Relaxed structures: P42/mnm MoO2(101) on P63/mmc Er(10-10)

3 cells of MoO2(101) on 4 of Er(10-10), with [10-1] along [0001]; the film is strained by −1.6% and −3.1% in the plane and +2.3% along its normal. The learned potential PET-MAD placed the film on the substrate, for up to three pairs of terminations. DFT then relaxed up to 6 Å on each side of the interface, with the rest of the substrate held and the rest of the film rigid, and the same atoms of each slab alone.

The interface (32 Er, 30 Mo and 60 O atoms), relaxed in r2SCAN+rVV10:
122
Lattice="0 5.5164 0 -14.2739 0 0 0 0 36" pbc="T T F"
Er -12.501 4.136 6.521
Er -8.933 4.136 6.521
Er -5.364 4.136 6.521
Er -1.796 4.136 6.521
Er -10.717 1.374 7.663
Er -7.149 1.374 7.663
Er -3.58 1.374 7.663
Er -0.012 1.374 7.663
Er -10.711 4.136 9.638
Er -7.143 4.136 9.638
Er -3.574 4.136 9.638
Er -0.006 4.136 9.638
Er -12.494 1.377 10.74
Er -8.926 1.377 10.74
Er -5.357 1.377 10.74
Er -1.789 1.377 10.74
Er -8.927 4.135 12.612
Er -12.445 4.165 12.746
Er -5.359 4.13 12.847
Er -1.764 4.119 12.977
Er -7.239 1.288 13.602
Er -14.042 1.352 13.655
Er -10.66 1.483 13.678
Er -3.847 1.378 13.917
Er -7.372 3.86 15.618
Er -10.473 4.356 15.882
Er -13.81 3.891 16.093
Er -1.631 0.942 16.265
Er -6.048 0.961 16.942
Er -3.474 3.833 16.863
O -14.244 1.932 17.165
O -1.32 4.486 17.233
O -10.367 0.153 17.675
Er -12.09 1.584 17.663
O -10.395 3.062 17.708
O -4.96 2.536 18.002
O -4.633 5.235 18.012
Mo -8.715 4.408 18.32
Er -8.848 1.619 18.423
Mo -11.881 4.352 18.393
Mo -3.446 1.343 18.454
Mo -6.2 3.968 18.507
Mo -0.265 0.197 18.828
Mo -0.892 2.882 18.818
O -7.193 0.216 19.131
O -12.839 2.929 19.339
O -2.316 0.17 19.44
O -12.555 0.301 19.486
O -2.806 2.938 19.464
O -7.675 3.089 19.547
O -9.994 4.331 20.179
O -0.519 4.263 20.329
O -9.883 1.548 20.355
O -0.446 1.565 20.377
O -5.316 4.193 20.439
O -4.959 1.394 20.457
Mo -11.107 0.259 21.218
Mo -6.299 0.269 21.201
Mo -4.027 2.979 21.222
Mo -1.653 0.192 21.331
Mo -13.486 2.966 21.291
Mo -8.782 3.043 21.276
O -7.462 1.758 21.841
O -7.676 4.55 21.848
O -12.241 1.703 21.879
O -2.73 1.709 21.897
O -12.37 4.46 21.85
O -2.898 4.453 21.884
O -5.314 5.337 22.849
O -10.054 5.351 22.812
O -9.841 2.59 22.858
O -5.063 2.58 22.861
O -0.305 2.583 22.869
O -0.539 5.342 22.883
Mo -11.131 1.343 23.493
Mo -6.373 1.343 23.493
Mo -1.615 1.343 23.493
Mo -13.51 4.1 23.493
Mo -8.752 4.1 23.493
Mo -3.994 4.1 23.493
O -12.587 0.231 24.276
O -7.829 0.231 24.276
O -3.071 0.231 24.276
O -12.05 2.991 24.277
O -7.292 2.991 24.277
O -2.534 2.991 24.277
O -10.192 1.37 25.275
O -5.434 1.37 25.275
O -0.676 1.37 25.275
O -9.688 4.127 25.276
O -4.93 4.127 25.276
O -0.172 4.127 25.276
Mo -13.576 0.255 26.092
Mo -8.818 0.255 26.092
Mo -4.06 0.255 26.092
Mo -11.064 3.015 26.089
Mo -6.306 3.015 26.089
Mo -1.548 3.015 26.089
O -12.455 1.791 26.677
O -7.697 1.791 26.677
O -2.939 1.791 26.677
O -12.184 4.551 26.68
O -7.426 4.551 26.68
O -2.668 4.551 26.68
O -10.049 2.647 27.805
O -5.291 2.647 27.805
O -0.533 2.647 27.805
O -9.833 5.406 27.808
O -5.075 5.406 27.808
O -0.317 5.406 27.808
Mo -13.358 1.374 28.307
Mo -8.6 1.374 28.307
Mo -3.842 1.374 28.307
Mo -11.276 4.131 28.307
Mo -6.518 4.131 28.307
Mo -1.76 4.131 28.307
O -12.209 0.174 29.102
O -7.451 0.174 29.102
O -2.693 0.174 29.102
O -12.428 2.93 29.105
O -7.67 2.93 29.105
O -2.912 2.93 29.105

The strained slab of P42/mnm MoO2(101) alone (30 Mo and 60 O atoms), relaxed in r2SCAN+rVV10:
90
Lattice="0 5.5164 0 -14.2739 0 0 0 0 25.6" pbc="T T F"
O -9.816 2.669 7.34
O -5.058 2.669 7.339
O -0.3 2.669 7.339
O -9.644 5.427 7.341
O -4.886 5.428 7.341
O -0.128 5.428 7.341
Mo -13.353 1.333 7.893
Mo -8.595 1.333 7.892
Mo -3.837 1.333 7.892
Mo -10.865 4.091 7.892
Mo -6.107 4.091 7.892
Mo -1.349 4.091 7.892
O -11.869 0.402 8.645
O -7.111 0.402 8.645
O -2.353 0.402 8.645
O -12.349 3.16 8.645
O -7.591 3.161 8.645
O -2.833 3.161 8.645
O -14.231 1.477 9.652
O -9.473 1.476 9.652
O -4.715 1.476 9.652
O -9.988 4.235 9.652
O -5.23 4.235 9.652
O -0.472 4.235 9.652
Mo -10.905 0.368 10.46
Mo -6.147 0.368 10.46
Mo -1.389 0.368 10.46
Mo -13.314 3.126 10.459
Mo -8.556 3.126 10.459
Mo -3.798 3.126 10.459
O -11.935 1.93 11.051
O -7.177 1.93 11.051
O -2.419 1.93 11.051
O -12.284 4.688 11.051
O -7.526 4.688 11.051
O -2.767 4.688 11.051
O -9.56 2.658 12.101
O -4.802 2.658 12.1
O -0.044 2.658 12.1
O -9.9 5.417 12.102
O -5.142 5.417 12.102
O -0.384 5.417 12.102
Mo -10.92 1.465 12.703
Mo -6.162 1.465 12.703
Mo -1.404 1.465 12.703
Mo -13.299 4.221 12.703
Mo -8.541 4.221 12.703
Mo -3.783 4.221 12.703
O -12.376 0.352 13.486
O -7.618 0.352 13.486
O -2.861 0.352 13.486
O -11.839 3.112 13.486
O -7.081 3.112 13.486
O -2.323 3.112 13.486
O -9.982 1.492 14.485
O -5.224 1.492 14.485
O -0.466 1.492 14.485
O -14.235 4.248 14.485
O -9.477 4.248 14.485
O -4.719 4.248 14.485
Mo -13.366 0.377 15.301
Mo -8.608 0.377 15.301
Mo -3.85 0.377 15.301
Mo -10.853 3.136 15.299
Mo -6.095 3.136 15.299
Mo -1.337 3.136 15.299
O -12.245 1.912 15.886
O -7.486 1.912 15.886
O -2.729 1.912 15.886
O -11.973 4.672 15.889
O -7.215 4.672 15.889
O -2.457 4.672 15.889
O -9.623 0.011 17.018
O -4.864 0.011 17.018
O -0.107 0.011 17.018
O -9.838 2.769 17.015
O -5.08 2.769 17.015
O -0.322 2.769 17.015
Mo -13.148 1.495 17.517
Mo -8.39 1.495 17.517
Mo -3.632 1.495 17.517
Mo -11.066 4.252 17.517
Mo -6.308 4.252 17.517
Mo -1.55 4.252 17.517
O -11.998 0.295 18.312
O -7.24 0.295 18.312
O -2.482 0.295 18.312
O -12.217 3.051 18.314
O -7.459 3.051 18.314
O -2.701 3.051 18.314
